Relaxed structures: I41/amd Sn(101) on Fm-3m Na2Te(111)

8 cells of Sn(101) on 7 of Na2Te(111), with [12-1] along [2-31]; the film is strained by +1.6% and +0.3% in the plane and −0.7% along its normal. The learned potential PET-MAD placed the film on the substrate, for up to three pairs of terminations. DFT then relaxed up to 6 Å on each side of the interface, with the rest of the substrate held and the rest of the film rigid, and the same atoms of each slab alone.

The interface (Na70Sn80Te35), relaxed in r2SCAN+rVV10:
185
Lattice="-2.5539 13.2704 0 -10.2155 -8.8469 0 0 0 46.08" pbc="T T F"
Na -10.213 -2.946 6.848
Na -5.106 -2.946 6.848
Na -7.659 1.477 6.848
Na -2.552 1.477 6.848
Na -10.213 5.901 6.848
Na -5.106 5.901 6.848
Na -2.552 10.324 6.848
Te -10.211 -5.896 7.718
Te -7.657 -1.472 7.718
Te -2.55 -1.472 7.718
Te -10.211 2.951 7.718
Te -5.104 2.951 7.718
Te -7.657 7.375 7.718
Te -2.55 7.375 7.718
Na -10.208 -8.841 8.818
Na -7.655 -4.418 8.818
Na -10.208 0.006 8.818
Na -5.101 0.006 8.818
Na -7.655 4.429 8.818
Na -2.547 4.429 8.818
Na -5.101 8.853 8.818
Na -10.22 -5.901 10.88
Na -7.666 -1.478 10.88
Na -2.558 -1.478 10.88
Na -10.22 2.946 10.88
Na -5.112 2.946 10.88
Na -7.666 7.369 10.88
Na -2.558 7.369 10.88
Te -7.662 -4.423 11.929
Te -10.216 0 11.929
Te -5.108 0 11.929
Te 0 0 11.929
Te -7.662 4.423 11.929
Te -2.554 4.423 11.929
Te -5.108 8.847 11.929
Na -10.216 -2.949 12.972
Na -5.108 -2.949 12.972
Na -7.662 1.475 12.972
Na -2.554 1.474 12.972
Na -10.216 5.898 12.972
Na -5.108 5.898 12.972
Na -2.554 10.321 12.972
Na -7.662 -4.423 15.057
Na -10.216 0 15.057
Na -5.108 0 15.057
Na 0 0 15.057
Na -7.662 4.423 15.057
Na -2.554 4.423 15.057
Na -5.108 8.847 15.057
Te -10.216 -2.949 16.099
Te -5.108 -2.949 16.099
Te -7.662 1.475 16.099
Te -2.554 1.474 16.099
Te -10.216 5.898 16.099
Te -5.108 5.898 16.099
Te -2.554 10.321 16.099
Na -10.216 -5.898 17.142
Na -7.662 -1.474 17.142
Na -2.554 -1.475 17.142
Na -10.216 2.949 17.142
Na -5.108 2.949 17.142
Na -7.662 7.372 17.142
Na -2.554 7.372 17.142
Na -10.216 -2.949 19.227
Na -5.108 -2.949 19.227
Na -7.662 1.475 19.227
Na -2.554 1.474 19.227
Na -10.216 5.898 19.227
Na -5.108 5.898 19.227
Na -2.554 10.321 19.227
Te -10.216 -5.898 20.27
Te -7.662 -1.474 20.27
Te -2.554 -1.475 20.27
Te -10.216 2.949 20.27
Te -5.108 2.949 20.27
Te -7.662 7.372 20.27
Te -2.554 7.372 20.27
Na -7.665 -4.421 21.296
Na -10.217 0.004 21.293
Na -5.106 -0.004 21.283
Na -7.657 4.413 21.305
Na -2.55 4.421 21.296
Na -5.115 8.851 21.308
Na -2.552 13.259 21.288
Na -10.212 -5.934 23.402
Na -2.556 -1.462 23.381
Na -7.666 -1.428 23.386
Na -10.214 2.936 23.379
Na -5.105 2.916 23.388
Na -7.66 7.368 23.424
Na -2.548 7.42 23.413
Te -10.226 0.025 24.387
Te -5.116 0.012 24.361
Te -2.552 13.26 24.375
Te -7.669 -4.436 24.512
Te -7.628 4.398 24.461
Te -2.521 4.399 24.505
Te -5.134 8.857 24.476
Na -10.201 -2.841 25.429
Na -10.241 5.804 25.419
Na -5.092 5.895 25.387
Na -5.104 -2.823 25.474
Na -7.661 1.443 25.489
Na -2.573 1.382 25.456
Na -2.525 10.391 25.505
Sn -7.982 -4.92 27.704
Sn -2.303 3.938 27.73
Sn -6.023 8.284 27.767
Sn -6.771 3.905 27.856
Sn -11.752 -0.62 27.957
Sn -11.15 3.851 28.049
Sn -7.221 -0.612 28.064
Sn -2.777 -0.596 28.091
Sn -5.046 1.408 28.274
Sn -0.594 1.436 28.307
Sn -9.568 1.308 28.392
Sn -8.96 5.838 28.446
Sn -4.542 5.759 28.536
Sn -3.865 10.107 28.529
Sn -10.276 -3.165 28.582
Sn -5.779 -3.187 28.591
Sn -9.261 -6.074 30.492
Sn -8.563 -1.665 30.541
Sn -12.434 2.75 30.535
Sn -7.983 2.752 30.48
Sn -3.535 2.763 30.479
Sn -7.294 7.222 30.502
Sn -2.814 7.204 30.522
Sn -4.106 -1.66 30.554
Sn -10.754 0.33 31.119
Sn -6.282 0.358 31.076
Sn -1.818 0.371 31.064
Sn -5.719 4.726 31.145
Sn -10.146 4.76 31.102
Sn -6.989 -4.157 31.196
Sn -1.263 4.696 31.176
Sn -5.034 9.146 31.179
Sn -10.403 -7.079 33.23
Sn -9.764 -2.656 33.23
Sn -5.295 -2.656 33.23
Sn -9.126 1.767 33.23
Sn -4.657 1.767 33.23
Sn -8.488 6.191 33.23
Sn -4.018 6.191 33.23
Sn -3.38 10.614 33.23
Sn -8.159 -5.136 33.93
Sn -7.521 -0.713 33.93
Sn -3.052 -0.713 33.93
Sn -11.352 3.711 33.93
Sn -6.882 3.711 33.93
Sn -2.413 3.711 33.93
Sn -6.244 8.134 33.93
Sn -1.775 8.134 33.93
Sn -10.954 -3.687 36.105
Sn -6.485 -3.686 36.105
Sn -10.316 0.737 36.105
Sn -5.847 0.737 36.105
Sn -1.377 0.737 36.105
Sn -9.677 5.16 36.105
Sn -5.208 5.16 36.105
Sn -4.57 9.584 36.105
Sn -9.322 -6.143 36.659
Sn -8.684 -1.719 36.659
Sn -4.214 -1.719 36.659
Sn -8.045 2.704 36.659
Sn -3.576 2.704 36.659
Sn -7.407 7.128 36.659
Sn -2.937 7.128 36.659
Sn -2.299 11.551 36.659
Sn -7.644 -4.704 38.779
Sn -11.475 -0.28 38.779
Sn -7.006 -0.28 38.779
Sn -2.537 -0.28 38.779
Sn -10.837 4.143 38.779
Sn -6.367 4.143 38.779
Sn -1.898 4.143 38.779
Sn -5.729 8.566 38.779
Sn -9.91 -2.792 39.236
Sn -5.441 -2.792 39.236
Sn -9.272 1.632 39.236
Sn -4.803 1.632 39.236
Sn -0.333 1.632 39.236
Sn -8.633 6.055 39.236
Sn -4.164 6.055 39.236
Sn -3.526 10.478 39.236

The strained slab of I41/amd Sn(101) alone (Sn80), relaxed in r2SCAN+rVV10:
80
Lattice="-2.5539 13.2704 0 -10.2155 -8.8469 0 0 0 25.6" pbc="T T F"
Sn -7.937 -4.967 7.299
Sn -11.768 -0.544 7.299
Sn -7.299 -0.544 7.299
Sn -2.83 -0.544 7.299
Sn -11.13 3.88 7.299
Sn -6.66 3.88 7.299
Sn -2.191 3.88 7.299
Sn -6.022 8.303 7.299
Sn -10.201 -3.052 7.577
Sn -5.732 -3.052 7.577
Sn -9.563 1.372 7.577
Sn -5.093 1.372 7.577
Sn -0.624 1.372 7.577
Sn -8.924 5.795 7.577
Sn -4.455 5.795 7.577
Sn -3.816 10.219 7.577
Sn -9.267 -6.137 9.741
Sn -8.628 -1.714 9.741
Sn -4.159 -1.714 9.741
Sn -7.99 2.71 9.741
Sn -3.52 2.71 9.741
Sn -7.351 7.133 9.741
Sn -2.882 7.133 9.741
Sn -2.243 11.556 9.741
Sn -6.944 -4.117 10.314
Sn -10.775 0.307 10.314
Sn -6.306 0.307 10.314
Sn -1.837 0.307 10.314
Sn -10.137 4.73 10.314
Sn -5.667 4.73 10.314
Sn -1.198 4.73 10.314
Sn -5.029 9.153 10.314
Sn -10.401 -7.087 12.451
Sn -9.762 -2.664 12.451
Sn -5.293 -2.664 12.451
Sn -9.124 1.76 12.451
Sn -4.655 1.76 12.451
Sn -8.486 6.183 12.451
Sn -4.016 6.183 12.451
Sn -3.378 10.607 12.451
Sn -8.157 -5.144 13.151
Sn -7.519 -0.72 13.151
Sn -3.05 -0.721 13.151
Sn -11.35 3.703 13.151
Sn -6.88 3.703 13.151
Sn -2.411 3.703 13.151
Sn -6.242 8.126 13.151
Sn -1.773 8.126 13.151
Sn -10.952 -3.694 15.325
Sn -6.483 -3.694 15.325
Sn -10.314 0.729 15.325
Sn -5.845 0.729 15.325
Sn -1.375 0.729 15.325
Sn -9.675 5.153 15.325
Sn -5.206 5.153 15.325
Sn -4.568 9.576 15.325
Sn -9.32 -6.151 15.88
Sn -8.682 -1.727 15.88
Sn -4.212 -1.727 15.88
Sn -8.043 2.696 15.88
Sn -3.574 2.696 15.88
Sn -7.405 7.12 15.88
Sn -2.935 7.12 15.88
Sn -2.297 11.543 15.88
Sn -7.642 -4.712 17.999
Sn -11.473 -0.288 17.999
Sn -7.004 -0.288 17.999
Sn -2.535 -0.288 17.999
Sn -10.835 4.135 17.999
Sn -6.365 4.135 17.999
Sn -1.896 4.135 17.999
Sn -5.727 8.559 17.999
Sn -9.908 -2.8 18.456
Sn -5.439 -2.8 18.456
Sn -9.27 1.624 18.456
Sn -4.801 1.624 18.456
Sn -0.331 1.624 18.456
Sn -8.631 6.047 18.456
Sn -4.162 6.047 18.456
Sn -3.523 10.471 18.456
